Relaxed surfaces of BrC12As4N12F31 (P1)

Miller indices refer to the conventional cell with roughly a = 8.3 Å, b = 8.2 Å, c = 13.7 Å, alpha = 72.8°, beta = 107.0°, gamma = 103.5°. A slab's termination, or an adsorbate's site, needn't be the most stable one. Unless it was free, the lattice is the bulk crystal's, which may come from another functional.

A (101) slab (8 As, 2 Br, 24 C, 62 F and 24 N atoms), relaxed in r2SCAN+rVV10 with the first 79 atoms held:
120
Lattice="7.9264 0 0 1.8778 16.6678 0 0 0 30.2469" pbc="T T F"
F 0.991 5.023 11.571
F 5.892 11.683 11.714
F 6.989 14.095 11.754
N 1.136 2.83 12.02
N 9.145 14.426 12.149
F 6.342 4.144 12.221
C 8.076 13.695 12.318
F 3.889 4.062 12.424
C 1.053 4.099 12.465
F 3.395 14.594 12.545
F 1.264 0.681 12.66
C 2.299 13.915 12.707
F 6.463 1.774 12.828
As 5.193 2.963 12.777
F 3.012 6.735 12.812
F 4.004 1.717 13.014
C 1.214 1.92 13.012
N 8.011 12.55 13.02
F 7.08 10.073 13.076
As 6.212 11.529 13.401
N 2.402 12.797 13.396
C 9.196 12.165 13.533
N 1.038 4.471 13.714
F 4.757 10.721 13.73
F 5.533 13.097 13.682
C 3.09 7.066 14.068
F 7.16 15.786 14.084
F 7.187 7.197 14.197
F 1.275 11.082 14.228
N 1.243 2.182 14.289
N 3.053 8.356 14.328
C 1.149 3.468 14.562
N 3.198 6.068 14.922
F 4.705 16.181 14.861
Br 5.423 3.535 14.988
F 6.742 11.515 15.039
F 8.369 14.191 15.436
F 9.13 16.586 15.393
C 3.126 8.628 15.602
C 4.713 15.098 15.559
F 5.895 8.746 15.662
F 8.345 8.867 15.657
N 3.589 14.445 15.661
As 7.686 15.756 15.725
F 1.169 3.782 15.824
As 7.178 7.611 15.847
F 3.107 9.869 15.945
F 4.92 0.528 16.07
N 5.888 14.733 16.107
C 3.243 6.453 16.165
F 8.459 6.516 16.23
F 6.017 6.407 16.266
C 3.691 13.333 16.363
F 2.612 12.614 16.451
N 3.212 7.726 16.599
C 5.812 13.603 16.838
N 4.75 12.862 16.991
F 3.312 5.529 17.062
F 7.052 10.306 17.433
F 6.891 13.229 17.434
F 8.023 15.599 17.408
F 2.149 0.298 17.577
F 3.246 2.71 17.616
N 7.197 8.113 17.883
N 5.402 3.041 18.011
F 4.477 9.427 18.083
C 4.333 2.311 18.181
F 2.023 9.345 18.287
C 7.114 9.382 18.328
F 7.578 3.21 18.407
F 7.326 5.965 18.522
C 6.483 2.531 18.569
As 3.328 8.246 18.64
F 4.598 7.058 18.69
N 4.268 1.165 18.883
F 2.139 7 18.877
C 7.275 7.204 18.874
F 5.215 15.356 18.938
As 2.469 0.145 19.264
F 5.098 1.443 6.934
C 5.088 1.771 8.191
F 1.177 1.89 8.342
N 5.029 3.062 8.452
N 5.135 0.771 9.05
C 5.032 3.334 9.728
F 7.794 3.449 9.787
F 2.315 3.565 9.806
As 1.146 2.31 9.989
F 4.979 4.576 10.065
C 5.127 1.159 10.295
F 7.907 1.106 10.392
F 2.422 1.215 10.391
N 5.086 2.434 10.728
F 5.154 0.239 11.197
N 6.585 1.413 19.259
C 5.453 0.781 19.396
F 1.79 1.71 19.55
N 7.12 9.757 19.577
F 2.894 16.001 19.596
F 3.434 4.37 19.866
F 7.34 16.366 20.093
N 7.308 7.465 20.151
C 7.224 8.752 20.424
F 0.988 4.758 20.683
F 2.997 0.118 20.905
Br 3.5 8.858 20.855
F 5.454 5.18 21.1
F 4.671 2.794 21.193
C 1.009 3.683 21.392
N 7.807 3.041 21.534
As 4.014 4.373 21.49
F 7.252 9.069 21.685
F 3.118 5.786 21.84
N 2.194 3.325 21.923
C 7.915 1.944 22.258
F 6.829 1.248 22.408
C 2.132 2.197 22.651
N 1.064 1.473 22.86
F 3.228 1.807 23.209
F 4.386 4.192 23.155

A (-112) slab (8 As, 2 Br, 24 C, 62 F and 24 N atoms), relaxed in r2SCAN+rVV10 with the first 40 atoms held:
120
Lattice="9.9509 0 0 0.2523 14.3557 0 0 0 25.9805" pbc="T T F"
C 9.044 10.182 10.802
C 6.067 2.86 10.912
N 1.024 8.485 11.3
N 4.223 1.092 11.499
F 1.166 5.886 11.507
As 2.437 7.011 11.804
N 9.809 10.467 11.837
F 4.264 12.865 11.85
N 5.281 3.16 11.926
F 1.646 1.004 12.016
C 0.808 9.596 12.032
As 2.998 14.032 11.955
F 3.551 8.301 12.063
C 4.372 2.256 12.163
F 3.562 5.803 12.205
F 1.812 12.877 12.348
F 8.462 7.382 12.372
F 7.045 14.134 12.464
F 8.742 4.81 12.741
F 6.603 11.583 12.944
F 1.618 9.807 13.012
F 3.538 2.489 13.117
F 1.852 7.184 13.425
F 6.755 8.764 13.567
F 3.423 14.303 13.609
C 9.525 5.002 13.746
F 6.77 6.266 13.748
Br 8.958 1.458 13.765
C 5.754 11.838 13.878
N 0.513 4.12 13.954
As 7.877 7.565 13.991
As 7.211 0.017 14.138
N 4.814 10.958 14.092
F 8.462 12.95 14.093
F 5.965 1.226 14.219
F 9.158 8.678 14.28
N 9.29 6.092 14.499
N 5.914 12.999 14.542
C 1.229 4.357 15.036
C 3.999 11.294 15.07
F 2.008 2.902 6.931
F 3.531 10.565 7.018
F 1.499 0.391 7.445
F 3.922 8.017 7.35
Br 4.251 4.59 8.079
F 1.818 11.919 8.257
C 0.678 0.684 8.391
C 4.699 8.202 8.36
F 1.917 9.419 8.445
N 5.652 7.327 8.546
F 3.442 1.74 8.553
As 2.49 3.199 8.559
As 2.995 10.759 8.633
N 9.909 14.196 8.618
F 1.274 4.417 8.686
F 4.261 11.876 8.916
N 0.888 1.842 9.046
N 4.462 9.282 9.123
F 0.333 7.321 9.507
C 8.871 0.204 9.611
C 6.364 7.55 9.634
F 5.287 14.192 9.827
F 7.309 6.691 9.875
F 8.142 13.751 9.882
C 9.955 2.062 10.033
N 9.156 9.171 9.961
N 6.03 1.787 10.147
F 2.871 7.008 10.133
C 5.277 9.372 10.19
F 2.714 3.264 10.289
C 0.178 8.353 10.261
F 2.606 10.757 10.32
F 2.709 13.915 10.262
N 8.957 1.286 10.359
C 5.107 0.933 10.494
N 6.231 8.535 10.499
F 6.99 3.733 10.626
F 8.063 11.005 10.57
F 0.143 3.152 10.712
F 5.112 10.39 10.959
F 5.149 4.141 14.862
F 10.059 10.994 15.243
F 2.161 3.491 15.306
N 4.025 5.985 15.343
F 3.03 10.46 15.321
F 7.68 3.867 15.432
C 5.011 13.184 15.523
C 5 5.164 15.629
C 0.163 6.202 15.559
N 1.113 12.936 15.586
F 7.441 7.583 15.659
F 7.482 10.693 15.707
N 4.048 12.362 15.84
F 7.386 0.056 15.867
N 1.108 5.36 15.882
C 10.135 12.084 15.927
F 2.933 7.81 15.988
F 1.816 0.526 16.079
C 3.919 6.987 16.195
F 5.094 14.276 16.2
F 9.961 7.233 16.311
C 1.148 14.006 16.357
N 5.846 5.278 16.668
F 6.075 2.668 16.833
N 9.261 12.228 16.939
As 7.322 3.806 17.125
N 4.685 7.257 17.232
F 8.401 5.144 17.333
F 9.037 9.631 17.263
F 8.517 2.645 17.445
C 5.64 6.383 17.41
As 7.767 10.773 17.412
N 0.369 14.293 17.38
F 6.669 12.108 17.47
C 9.407 13.387 17.608
F 6.57 9.621 17.768
F 6.449 6.581 18.391
F 8.578 13.612 18.567
F 6.802 3.97 18.747
F 8.202 11.047 19.045

A (-111) slab (8 As, 2 Br, 24 C, 62 F and 24 N atoms), relaxed in r2SCAN+rVV10 with the first 46 atoms held:
120
Lattice="9.9509 0 0 -4.8705 12.4203 0 0 0 27.7128" pbc="T T F"
C 5.066 11.689 11.264
F -2.087 9.944 11.449
As 2.754 6.762 11.515
N 0.158 1.898 11.58
F 3.619 3.737 11.593
F 2.415 10.343 11.658
F 1.647 5.487 11.863
N 4.181 12.271 12.098
C 9.201 1.187 12.187
C 4.402 4.349 12.413
N 4.167 5.658 12.614
F 1.604 12.417 12.602
F 8.366 1.814 12.944
N 5.341 3.646 12.985
F 2.318 7.51 13.008
As 2.704 11.196 13.127
F -2.189 7.867 13.217
N -1.087 5.953 13.452
C 4.987 6.217 13.526
F 3.969 10.1 13.541
F -3.201 11.51 13.54
F 0.044 4.092 13.846
C -1.202 7.228 13.77
F 4.825 7.472 13.757
C 6.057 4.332 13.855
Br 3.835 1.169 13.977
F 1.517 10.329 13.984
C -0.115 5.349 14.077
N 5.932 5.603 14.182
F 0.842 1.159 14.487
F 6.989 3.669 14.47
F 2.57 4.091 14.547
F 3.128 12.161 14.496
N -0.437 7.937 14.576
As 2.088 0.035 14.941
N 0.73 5.919 14.958
C 0.514 7.238 15.132
F -3.642 9.424 15.085
F -1.783 11.155 15.522
F 3.256 6.087 15.725
C 5.459 10.062 15.814
F 1.323 7.855 15.922
N -4.331 11.396 15.905
As 2.142 4.814 16.056
N 4.52 9.363 16.391
F 2.261 0.833 16.479
F 3.239 8.655 6.91
N 4.083 6.626 7.233
F 1.93 11.879 7.193
Br 9.028 1.506 7.462
C 4.099 7.91 7.537
F 5.012 4.66 7.659
C 4.968 5.927 7.894
F 6.049 1.572 8.127
F 7.585 4.458 8.349
N 4.892 8.532 8.389
As 7.29 0.444 8.523
F 1.426 9.831 8.748
N 5.851 6.408 8.787
C 5.735 7.731 8.985
F 3.381 11.55 9.137
C 0.612 10.496 9.497
F -1.562 6.389 9.575
N 0.816 11.822 9.582
F 6.552 8.264 9.83
As 7.24 5.155 9.873
F 7.516 1.245 10.052
F 5.886 4.104 10.063
F 3.323 5.892 10.128
N -0.343 9.82 10.08
F 1.866 1.843 10.159
C 4.809 0.017 10.392
F 4.935 1.294 10.527
F 1.636 7.66 10.606
N -3.965 12.305 10.576
C 0.941 1.186 10.797
F 8.29 4.168 10.763
C -1.122 10.568 10.837
N -1.043 11.867 11.04
F 4.996 10.409 11.146
F 6.674 6.031 11.259
F 4.039 7.887 11.28
F 0.869 3.673 16.284
F -1.767 5.368 16.313
F 6.691 1.287 16.383
C 4.729 11.986 16.723
F -0.28 0.847 16.838
F 6.543 7.205 16.787
N 0.858 11.752 16.829
F 3.264 3.895 16.941
C 5.772 0.634 17.032
C 3.739 10.082 17.169
F 1.572 5.674 17.445
F -0.166 9.873 17.396
N 3.791 11.381 17.398
F -1.004 7.31 17.485
C -0.075 11.152 17.519
As -2.346 6.246 17.694
N 5.003 1.358 17.821
F 8.33 3.155 17.758
F 2.797 9.436 17.793
F 6.47 4.999 17.998
F -2.754 9.849 17.961
C 4.092 0.655 18.439
N -0.939 11.743 18.364
C -0.825 3.706 18.613
N -0.954 5.03 18.79
F -3.522 11.915 18.922
F 3.276 1.296 19.205
N 0.011 2.921 19.239
F -2.709 6.961 19.204
As -2.449 10.665 19.454
C -0.089 5.534 19.689
F -1.192 9.559 19.814
F -0.14 6.804 19.896
C 0.777 3.561 20.103
F -3.656 9.825 20.297
N 0.785 4.851 20.379
F 1.615 2.83 20.773
F -1.977 11.637 20.786

A (1-10) slab (8 As, 2 Br, 24 C, 62 F and 24 N atoms), relaxed in r2SCAN+rVV10 with the first 46 atoms held:
120
Lattice="9.9509 0 0 -0.0424 13.4713 0 0 0 27.1992" pbc="T T F"
C 9.937 1.048 11.431
C 9.201 3.175 11.356
F 0.044 6.518 11.473
N 0.73 8.653 11.607
F 1.323 10.815 11.559
C 3.704 13.354 11.584
F 8.366 4.082 11.734
N 9.052 1.95 11.899
F 9.82 13.33 11.918
F 2.57 6.844 12.093
F 6.989 6.434 12.222
F 3.256 9.159 12.208
F 6.475 2.314 12.277
F 7.286 0.039 12.406
F 2.742 13.06 12.407
F 6.461 10.644 12.728
Br 3.835 3.991 12.949
As 2.142 8.185 13.093
F 8.167 8.862 13.131
F 8.863 11.167 13.22
As 7.574 1.478 13.309
F 0.842 4.22 13.405
F 1.669 1.948 13.529
F 0.872 7.278 13.822
F 1.558 9.592 13.916
As 7.583 10.274 13.945
F 7.998 2.969 14.072
F 8.84 0.7 14.186
As 2.088 3.436 14.33
F 3.267 7.791 14.303
F 6.388 1.108 14.471
F 6.475 9.307 14.846
F 7.146 11.631 14.919
F 2.639 12.044 14.937
F 6.696 5.296 15.037
F 2.261 4.858 15.32
F 3.087 2.556 15.449
F 8.447 7.633 15.421
N 8.995 9.809 15.432
F 9.658 5.034 15.614
F 9.653 11.946 15.6
N 0.539 2.947 15.675
C 3.627 11.736 15.724
F 1.228 0.82 15.867
C 9.23 8.556 15.863
C 9.816 10.727 15.978
Br 8.945 1.49 7.015
F 1.488 8.393 7.097
F 3.222 6.579 7.352
F 3.937 8.894 7.483
F 5.972 1.746 7.621
F 6.755 12.932 7.753
As 2.695 7.964 8.204
As 7.249 0.961 8.468
F 7.813 9.551 9.091
F 1.641 6.983 9.165
F 1.869 2.813 9.258
F 2.337 9.284 9.271
F 7.444 2.381 9.465
F 8.257 0.109 9.603
F 3.626 5.256 9.586
N 4.19 7.426 9.656
N 5.676 0.479 9.904
F 4.857 2.57 9.866
C 8.777 9.253 9.911
F 4.867 9.55 9.885
C 0.944 2.526 10.126
C 4.407 6.165 10.063
F 6.339 11.835 10.115
N 8.881 7.978 10.238
C 5.013 8.319 10.234
C 4.766 1.368 10.33
N 9.532 10.256 10.309
C 5.476 12.733 10.45
N 0.909 1.274 10.539
N 0.156 3.52 10.484
N 5.339 5.773 10.892
C 9.841 7.737 11.088
N 5.956 8.05 11.097
C 0.518 9.898 11.143
N 3.786 1.131 11.16
N 4.525 12.371 11.273
C 6.063 6.767 11.374
C 5.777 4.998 15.911
N 3.734 10.459 16.037
C 9.601 3.853 16.126
N 4.399 12.733 16.106
C 0.395 1.733 16.238
N 5.751 3.747 16.328
N 4.989 5.99 16.275
N 0.209 8.199 16.706
N 0.81 10.488 16.843
C 4.718 10.207 16.858
C 5.363 12.359 16.907
N 8.676 3.638 17.02
N 9.44 1.396 17.114
C 4.081 5.635 17.145
C 0.929 9.21 17.15
C 4.82 3.517 17.215
F 4.872 8.983 17.231
F 6.183 13.269 17.306
N 5.573 11.111 17.365
C 8.649 2.393 17.458
F 3.248 6.542 17.526
F 4.747 2.321 17.692
N 3.94 4.414 17.691
F 7.43 9.266 17.807
F 8.126 11.567 17.839
F 1.868 8.916 17.998
F 1.347 4.779 18.069
F 2.149 2.516 18.177
F 7.727 2.119 18.331
As 7.071 10.621 18.831
As 2.413 3.934 19.139
F 5.828 9.717 19.582
F 6.542 12.038 19.628
F 2.85 5.412 19.879
F 3.667 3.128 19.977
F 8.276 10.229 19.953
F 1.188 3.546 20.242
